Relaxed surfaces of TaNaN2 (P2/c)

Miller indices refer to the conventional cell with roughly a = 5.9 Å, b = 3.1 Å, c = 5.4 Å, beta = 107.7°. A slab's termination, or an adsorbate's site, needn't be the most stable one. Unless it was free, the lattice is the bulk crystal's, which may come from another functional.

A (10-1) slab (12 N, 6 Na and 6 Ta atoms), relaxed in r2SCAN with the first 8 atoms held:
24
Lattice="3.1267 0 0 0 6.7007 0 0 0 26.6489" pbc="T T F"
N 0.811 5.911 12.009
Na 2.375 1.151 12.185
Ta 2.26 4.502 12.185
N 0.811 3.093 12.36
N 2.315 4.445 14.289
Ta 0.866 3.036 14.464
Na 0.752 6.386 14.464
N 2.315 1.627 14.64
Na 2.343 4.085 7.394
N 0.777 2.068 7.494
Ta 2.338 0.874 7.816
N 0.785 6.025 7.828
N 2.341 0.708 9.744
Ta 0.777 5.856 9.82
Na 0.775 2.622 9.938
N 2.343 4.552 10.051
N 0.784 2.986 16.598
Na 2.352 4.916 16.711
Ta 2.349 1.682 16.829
N 0.785 0.129 16.905
N 2.342 1.512 18.821
Ta 0.789 6.664 18.833
N 2.349 5.47 19.155
Na 0.783 3.453 19.255

A (100) slab (24 N, 12 Na and 12 Ta atoms), relaxed in r2SCAN with the first 20 atoms held:
48
Lattice="5.4207 0 0 0 6.2535 0 0 0 31.8078" pbc="T T F"
Na 4.081 0.752 13.086
Na 1.371 2.375 13.086
Na 4.081 3.879 13.086
Na 1.371 5.501 13.086
N 2.274 0.811 14.814
N 4.984 2.315 14.814
N 2.274 3.938 14.814
N 4.984 5.442 14.814
Ta 0.473 0.866 15.904
Ta 3.183 2.26 15.904
Ta 0.473 3.993 15.904
Ta 3.183 5.387 15.904
N 4.093 0.811 16.994
N 1.383 2.315 16.994
N 4.093 3.938 16.994
N 1.383 5.442 16.994
Na 2.285 0.752 18.722
Na 4.995 2.375 18.722
Na 2.285 3.879 18.722
Na 4.995 5.501 18.722
Na 0.482 3.789 7.709
Na 3.192 5.591 7.709
N 4.042 0.792 9.193
N 1.332 2.335 9.193
N 4.089 3.946 9.165
N 1.379 5.434 9.165
Ta 2.182 0.877 10.166
Ta 4.892 2.25 10.166
Ta 2.272 3.972 10.356
Ta 4.983 5.408 10.356
N 0.454 0.8 11.332
N 3.165 2.326 11.332
N 0.484 3.962 11.386
N 3.194 5.418 11.386
N 0.462 0.836 20.422
N 3.173 2.291 20.422
N 0.491 3.927 20.475
N 3.202 5.453 20.475
Ta 4.094 0.845 21.452
Ta 1.384 2.282 21.452
Ta 4.185 4.004 21.642
Ta 1.474 5.377 21.642
N 2.277 0.819 22.643
N 4.987 2.307 22.643
N 2.325 3.919 22.614
N 5.035 5.461 22.614
Na 0.464 0.662 24.099
Na 3.174 2.465 24.099
